Relaxed structures: amorphous Fe73Ga15P12

A learned potential made each cell by melting and quenching, and DFT then relaxed it at 0 K.

A cell of the glass, with its volume free (Fe71Ga14P12), relaxed in r2SCAN:
97
Lattice="10.619 0 0 0 10.619 0 0 0 10.619" pbc="T T T"
Ga 6.534 2.319 0.097
P 7.051 5.844 0.148
P 1.3 5.806 0.224
Fe 8.859 8.982 0.176
Fe 5.173 4.439 0.348
Fe 0.108 1.533 0.599
Fe 6.63 8.03 0.607
Fe 3.38 9.436 0.593
Fe 6.535 10.484 0.691
Ga 3.132 2.836 0.829
Ga 4.342 7.022 0.936
Fe 8.795 6.882 1.327
Fe 7.57 4.113 1.471
Fe 0.86 8.426 1.572
Ga 10.028 3.622 1.72
Fe 1.688 0.201 1.77
Fe 8.387 1.648 1.817
Fe 2.94 5.139 1.926
Fe 9.849 10.279 1.913
Ga 4.244 0.648 2.032
Fe 0.342 5.974 2.182
Fe 5.591 2.649 2.275
P 7.665 9.326 2.401
Fe 5.246 8.994 2.522
Ga 5.455 5.006 2.693
Fe 6.546 0.663 3.178
Fe 6.967 7.108 3.151
P 2.015 7.181 3.193
Fe 8.799 5.36 3.269
Fe 2.964 9.262 3.265
Fe 9.394 8.102 3.369
Fe 10.596 1.451 3.539
Fe 2.929 2.93 3.483
Fe 4.324 6.938 3.6
P 2.241 0.751 3.967
Ga 7.935 2.799 4.015
Ga 0.423 3.832 4.033
Fe 0.649 9.643 4.039
Fe 8.849 10.553 4.427
Fe 2.341 5.269 4.485
Fe 5.428 2.951 4.602
Fe 0.084 6.318 4.611
Fe 6.65 9.125 4.602
Fe 4.478 0.588 4.719
Fe 6.781 5.032 4.791
P 4.448 5.102 5.113
P 4.389 8.859 5.053
Fe 8.255 7.046 5.269
Fe 2.427 7.705 5.336
Fe 6.9 0.883 5.612
Fe 9.087 4.685 5.599
Fe 5.549 6.976 5.839
Fe 10.396 8.336 5.839
Fe 1.469 1.749 5.884
Fe 9.683 2.313 5.891
Fe 3.314 3.276 5.886
Fe 2.481 10.012 6.017
Fe 10.35 0.008 6.343
Fe 0.786 4.235 6.41
Fe 7.43 3.121 6.638
P 1.207 6.419 6.554
Fe 7.974 9.126 6.588
P 5.244 2.039 6.663
Fe 5.394 4.375 7.081
Fe 5.219 10.143 7.067
Ga 7.391 5.724 7.196
P 8.427 0.743 7.258
Fe 3.272 5.609 7.281
Fe 3.89 8.018 7.336
Fe 3.426 1.189 7.54
Fe 9.714 6.564 7.475
P 6.206 8.054 7.73
P 1.323 0.177 7.904
Fe 1.275 8.274 7.87
Ga 9.478 4.049 8.022
Ga 2.227 3.289 8.132
Fe 6.647 1.586 8.399
Ga 9.584 8.98 8.37
Fe 10.513 1.829 8.479
Fe 1.015 5.518 8.614
Fe 3.061 9.726 8.729
Fe 4.628 3.078 8.937
Fe 7.119 9.811 8.946
Fe 5.253 6.162 8.991
Fe 7.049 4.229 9.151
Fe 7.895 7.264 9.174
Fe 5.016 8.623 9.58
Ga 4.751 0.529 9.677
Fe 2.641 7.486 9.716
Fe 2.158 1.304 9.791
Fe 3.169 4.982 9.861
Fe 10.554 7.459 10.015
Ga 8.757 0.622 10.079
Fe 0.783 3.563 10.098
Fe 0.789 9.805 10.113
Fe 8.903 2.974 10.17
Fe 9.487 5.296 10.224

A cell of the glass, with its volume free (Fe71Ga14P12), relaxed in r2SCAN:
97
Lattice="10.6602 0 0 0 10.6602 0 0 0 10.6602" pbc="T T T"
Fe 1.939 8.035 0.016
Fe 4.67 3.242 0.196
Fe 1.238 1.768 0.282
Fe 10.613 4.232 0.34
Fe 8.15 5.765 0.641
Ga 10.3 7.379 0.648
P 2.359 4.129 0.751
Fe 4.078 5.898 0.84
Fe 8.422 9.833 0.771
Ga 6.788 7.848 1.111
Fe 0.377 10.068 1.097
Fe 2.805 10.28 1.321
P 8.842 3.772 1.736
Fe 1.742 6.128 1.659
Ga 3.226 1.938 1.769
Fe 6.351 4.121 1.804
Fe 4.389 8.353 1.76
Fe 9.761 1.631 1.863
P 2.13 8.393 2.302
Fe 0.897 3.32 2.406
Fe 10.155 5.609 2.372
P 7.782 0.446 2.592
Fe 8.609 7.574 2.65
Fe 3.722 4.397 2.824
Fe 5.599 6.443 2.802
Fe 9.587 9.802 3.032
Ga 5.321 2.285 3.095
Ga 1.123 0.568 3.226
Fe 7.687 2.591 3.222
Fe 7.865 5.306 3.165
Ga 4.514 10.326 3.247
Fe 6.745 9.081 3.277
Fe 0.363 7.928 3.529
Fe 3.153 6.77 3.555
Fe 3.237 1.599 4.233
Fe 9.664 3.824 4.188
Fe 9.462 1.283 4.269
Fe 5.955 4.324 4.285
Ga 1.158 5.51 4.271
Fe 6.571 0.496 4.604
Fe 2.382 9.315 4.633
Fe 9.502 6.334 4.66
Fe 4.837 8.308 4.655
Ga 1.209 2.882 4.766
Fe 6.941 6.939 4.84
P 4.715 6.061 5.032
Fe 8.712 8.662 4.989
Fe 3.281 4.325 5.202
Fe 0.053 10.033 5.354
P 7.993 4.874 5.468
Fe 4.955 2.527 5.661
Fe 7.499 2.617 5.72
Fe 4.265 0.024 5.829
Fe 0.397 7.558 5.959
Fe 1.832 0.861 6.159
Fe 6.65 9.241 6.217
Fe 8.486 0.331 6.324
Ga 9.961 2.463 6.457
P 3.539 8.644 6.537
Fe 5.969 4.889 6.669
Fe 10.452 5.039 6.662
Fe 8.451 6.728 6.954
Fe 1.737 3.305 7.084
Fe 5.232 7.145 7.08
Ga 6.199 0.945 7.22
Ga 2.119 5.801 7.235
P 3.994 3.744 7.328
Fe 1.445 9.265 7.343
Fe 9.414 8.936 7.369
Fe 8.293 4.159 7.612
Fe 3.803 1.491 7.696
Fe 10.448 0.431 7.899
P 6.848 8.24 8.245
Fe 4.849 9.683 8.193
Fe 8.235 1.915 8.256
Fe 0.408 7.338 8.425
P 1.707 1.511 8.605
Fe 5.947 3.342 8.591
Fe 3.087 7.682 8.582
Fe 10.538 3.113 8.816
Fe 4.33 5.44 8.802
Fe 7.019 5.932 8.77
Fe 7.838 10.239 8.806
Ga 9.602 5.55 9.126
Fe 2.805 3.416 9.314
Fe 1.878 10.158 9.535
Fe 10.293 9.289 9.626
Fe 1.665 5.685 9.748
Fe 8.378 7.806 9.783
Fe 5.256 7.398 9.856
Fe 8.131 3.624 10.037
Fe 3.883 0.984 10.116
Ga 6.466 1.424 10.137
Ga 9.529 1.067 10.165
P 3.884 9.24 10.25
Fe 6.092 9.716 10.41
P 6 5.07 10.476

A cell of the glass, with its volume free (Fe75Ga16P12), relaxed in r2SCAN:
103
Lattice="10.8308 0 0 0 10.8308 0 0 0 10.8308" pbc="T T T"
Ga 0.232 4.693 0.338
P 6.437 3.364 0.397
Fe 8.358 2.21 0.729
Fe 2.764 10.024 0.733
Fe 2.767 5.603 0.783
Ga 9.852 8.98 0.865
Fe 1.851 3.123 1.005
Fe 5.664 7.884 1.002
Fe 7.637 10.249 1.201
P 7.373 6.005 1.492
Fe 10.026 0.625 1.564
Fe 6.203 1.358 1.646
P 1.465 0.896 1.678
Fe 3.731 1.525 1.765
Ga 0.851 7.02 1.948
Fe 3.306 8.067 1.972
Fe 10.167 3.091 2.133
Fe 9.532 5.596 2.132
Fe 5.395 5.135 2.214
P 3.462 3.893 2.291
Fe 0.953 9.496 2.334
Ga 4.823 10.125 2.3
Fe 8.155 7.914 2.401
Fe 7.599 3.851 2.515
Fe 1.138 4.684 2.853
Fe 8.089 1.344 3.128
Fe 3.321 6.027 3.213
Fe 9.302 9.927 3.152
Fe 2.134 2.304 3.39
Fe 5.245 2.855 3.382
Ga 5.463 7.351 3.472
Fe 6.832 9.678 3.536
Fe 2.642 10.593 3.673
Fe 7.758 6.057 3.894
Ga 10.476 1.337 4.032
Fe 2.13 8.012 4.064
Ga 9.517 4.227 4.279
Fe 10.35 6.888 4.254
Fe 5.897 0.867 4.573
Fe 3.338 4.125 4.735
Fe 5.629 5.039 4.703
Fe 4.421 9.239 4.731
P 3.736 1.704 4.838
Ga 0.249 9.396 4.786
P 1.631 5.71 4.865
Fe 8.437 8.468 4.87
Ga 7.324 2.956 4.956
Fe 0.86 3.467 5.06
Fe 8.425 0.384 5.336
Fe 1.552 0.972 5.62
Fe 3.679 6.828 5.601
Fe 6.385 7.228 5.725
P 8.654 6.471 6.041
Ga 6.58 9.835 6.095
Fe 5.219 3.101 6.247
Fe 2.462 9.406 6.285
Fe 9.481 2.482 6.404
Fe 1.168 7.299 6.351
Fe 4.292 0.256 6.52
Fe 10.565 5.214 6.506
Fe 2.878 2.635 6.733
Fe 9.83 8.265 6.873
Ga 10.509 10.687 6.872
Fe 4.781 8.515 7.047
Fe 6.821 1.571 7.12
Fe 7.816 4.423 7.089
Fe 2.387 5.054 7.052
P 0.79 3.096 7.253
Fe 5.178 5.791 7.288
Fe 7.428 8.103 7.803
Fe 8.308 10.649 7.877
Fe 2.064 0.637 7.965
Fe 3.022 7.427 8.076
P 4.072 3.835 8.157
Ga 1.049 8.849 8.264
Fe 9.241 6.329 8.374
Fe 5.728 10.298 8.411
Fe 10.72 1.522 8.52
Fe 4.431 1.634 8.538
Ga 8.524 2.501 8.816
Fe 10.343 4.147 8.806
P 7.024 5.985 8.794
Fe 6.228 3.703 8.866
Ga 1.043 6.162 8.866
Fe 3.395 9.716 9.017
Fe 9.618 8.861 9.216
Fe 5.477 7.797 9.281
Fe 1.995 3.562 9.402
Fe 3.698 5.589 9.452
Fe 6.76 1.183 9.825
P 7.339 9.574 9.772
Fe 9.096 0.33 10.144
Ga 0.638 10.572 10.141
Fe 2.484 1.328 10.267
Fe 8.498 4.646 10.469
Fe 10.167 6.8 10.53
P 3.605 7.708 10.541
Fe 4.218 3.268 10.646
Fe 5.818 5.579 10.64
Fe 7.843 7.454 10.605
Ga 4.741 0.313 10.656
Fe 10.692 2.284 10.688
Fe 1.362 8.217 10.654
